Relaxed structures: I41/a SrMoO4(001) on Fd-3m Ge(100)

1 cell of SrMoO4(001) on 2 of Ge(100), with [010] along [001]; the film is strained by +4.9% and +4.9% in the plane and −4.0% along its normal. The learned potential PET-MAD placed the film on the substrate, for up to three pairs of terminations. DFT then relaxed up to 6 Å on each side of the interface, with the rest of the substrate held and the rest of the film rigid, and the same atoms of each slab alone.

The interface (32 Ge, 4 H, 7 Mo, 28 O and 7 Sr atoms), relaxed in r2SCAN+rVV10:
78
Lattice="4.0008 4.0008 0 -4.0008 4.0008 0 0 0 57.6" pbc="T T F"
H -1.188 2.007 7.226
H 1.194 2.016 7.22
H -1.188 6.008 7.226
H 1.194 6.016 7.22
Ge 0.005 2.009 8.165
Ge 0.005 6.01 8.165
Ge 0.003 0.008 9.542
Ge 0.003 4.009 9.542
Ge -1.997 4.005 10.951
Ge 2.004 4.005 10.951
Ge -2 2.005 12.372
Ge 2.001 2.005 12.372
Ge 0 2 13.789
Ge 0 6.001 13.789
Ge 0 0 15.203
Ge 0 4.001 15.203
Ge -2 4.001 16.618
Ge 2 4.001 16.618
Ge -2 2 18.032
Ge 2 2 18.032
Ge 0 2 19.447
Ge 0 6.001 19.447
Ge 0 0 20.861
Ge 0 4.001 20.861
Ge -2 4.001 22.276
Ge 2 4.001 22.276
Ge -2 2 23.69
Ge 2 2 23.69
Ge -0.003 6.001 25.047
Ge 0.002 2 25.161
Ge 0.024 4.084 26.519
Ge -0.016 7.917 26.524
Ge -2.001 4.03 27.918
Ge 1.988 3.894 28.005
Ge -1.112 1.992 29.049
Ge 1.411 1.908 29.39
O -1.523 2.286 30.973
O -0.225 7.134 31.408
Mo 1.247 6.724 32.209
Sr 1.411 2.744 32.331
O -2.194 4.176 33.112
O 0.954 5.206 33.139
O -0.281 2.126 34.096
O 3.034 3.238 34.177
Mo -0.631 0.71 35.114
Sr -0.642 4.697 35.078
O -3.17 4.366 36.068
O 1.908 5.089 36.054
O -0.094 3.061 36.973
O -1.184 6.359 36.973
Sr -2.64 2.707 37.941
Mo 1.361 2.706 37.943
O 1.01 1.248 38.91
O 1.714 4.163 38.91
O -0.988 3.248 39.825
O -0.286 6.164 39.826
Sr -0.64 0.707 40.794
Mo -0.639 4.707 40.792
O 0.816 4.356 41.763
O -2.095 5.06 41.762
O -1.184 2.358 42.678
O -0.094 7.062 42.678
Mo -2.64 2.706 43.648
Sr 1.361 2.707 43.646
O -2.287 4.163 44.615
O 1.01 5.248 44.615
O -0.268 2.152 45.54
O 2.992 3.26 45.539
Mo -0.64 0.706 46.508
Sr -0.642 4.71 46.508
O -3.173 4.341 47.453
O 1.894 5.075 47.455
O -0.176 3.031 48.455
O -1.102 6.389 48.459
Sr -2.643 2.708 49.3
Mo 1.36 2.707 49.371
O 1.126 1.262 50.33
O 1.595 4.148 50.334

The strained slab of I41/a SrMoO4(001) alone (7 Mo, 28 O and 7 Sr atoms), relaxed in r2SCAN+rVV10:
42
Lattice="4.0008 4.0008 0 -4.0008 4.0008 0 0 0 33.6" pbc="T T F"
O -1.246 2.471 7.337
O -0.098 6.926 7.337
Mo -2.672 2.698 8.32
Sr 1.329 2.698 8.324
O -2.363 4.253 9.212
O 1.019 5.143 9.211
O -0.331 2.175 10.136
O 2.989 3.22 10.136
Mo -0.672 0.697 11.082
Sr -0.672 4.698 11.083
O -3.235 4.341 12.06
O 1.891 5.056 12.059
O -0.127 3.05 12.979
O -1.217 6.347 12.979
Sr -2.673 2.696 13.947
Mo 1.328 2.695 13.949
O 0.977 1.236 14.916
O 1.681 4.151 14.916
O -1.021 3.237 15.831
O -0.319 6.153 15.832
Sr -0.672 0.696 16.801
Mo -0.672 4.695 16.799
O 0.783 4.345 17.769
O -2.128 5.048 17.768
O -1.217 2.346 18.684
O -0.127 7.051 18.685
Mo -2.673 2.695 19.655
Sr 1.328 2.696 19.652
O -2.319 4.151 20.621
O 0.977 5.237 20.622
O -0.301 2.14 21.546
O 2.959 3.249 21.545
Mo -0.673 0.695 22.514
Sr -0.675 4.698 22.515
O -3.206 4.33 23.459
O 1.861 5.063 23.461
O -0.208 3.019 24.461
O -1.134 6.378 24.465
Sr -2.676 2.697 25.306
Mo 1.327 2.696 25.377
O 1.093 1.25 26.336
O 1.562 4.136 26.34
